Orthorhombic La2Y2SnGeO from first principles

La2Y2SnGeO was derived from La2Y2Sn2O (I4/mmm; itself a constructed crystal) by replacing 50% of the Sn by Ge in an ordered pattern.

The geometry is from r2SCAN (VASP, 520 eV cutoff) under symmetry constraints. Values from PBEsol (VASP) and the machine-learned potential SevenNet-0 follow a separate relaxation.

Computing times, on virtual CPUs of a shared AMD EPYC server
Method | k-points | One run
r2SCAN (VASP) | 5×5×5 | not given
r2SCAN (GPAW) | 5×5×5 | 9.1 h on 8 CPUs
PBEsol (VASP) | 5×5×5 | not given
SevenNet-0 | n/a | under 1 s on 1 CPU
One run is the wall time to compute the 14-atom cell from scratch, at fixed geometry with those k-points, plus any analysis of its bands, orbitals and charges, which differs between methods.

The density of states is a broadened average over interpolated bands, and can be 20% or more from the value at the Fermi level itself.

Formation energy (eV/atom): r2SCAN gives −1.587, PBEsol gives −1.471, SevenNet-0 gives −1.468
Volume per atom (Å³): r2SCAN gives 25.71, PBEsol gives 24.78, SevenNet-0 gives 26.02
Bulk modulus (GPa): SevenNet-0 gives 67
Density of states within 0.4 eV of E_F (states/eV per atom): r2SCAN gives 0.76, PBEsol gives 0.78

It has no band gap in r2SCAN, and the states at the Fermi level are mainly La d and Y d.

At 0 K, SevenNet-0 finds no imaginary vibration in a supercell of 56 atoms. Its r2SCAN energy of mixing from La2Y2Sn2O and La2Y2Ge2O in the I4/mmm structure is +12 meV/atom.

data_La2Y2SnGeO
_symmetry_space_group_name_H-M 'Cmcm'
_symmetry_Int_Tables_number 63
_cell_length_a 6.546
_cell_length_b 16.779
_cell_length_c 6.554
_cell_angle_alpha 90
_cell_angle_beta 90
_cell_angle_gamma 90
loop_
_atom_site_label
_atom_site_fract_x
_atom_site_fract_y
_atom_site_fract_z
O1 0 0.7493 0.25
Y1 0.25 0.25 0
Sn1 0 0.1161 0.25
Ge1 0 0.3765 0.25
La1 0 0.0792 0.75
La2 0 0.5715 0.25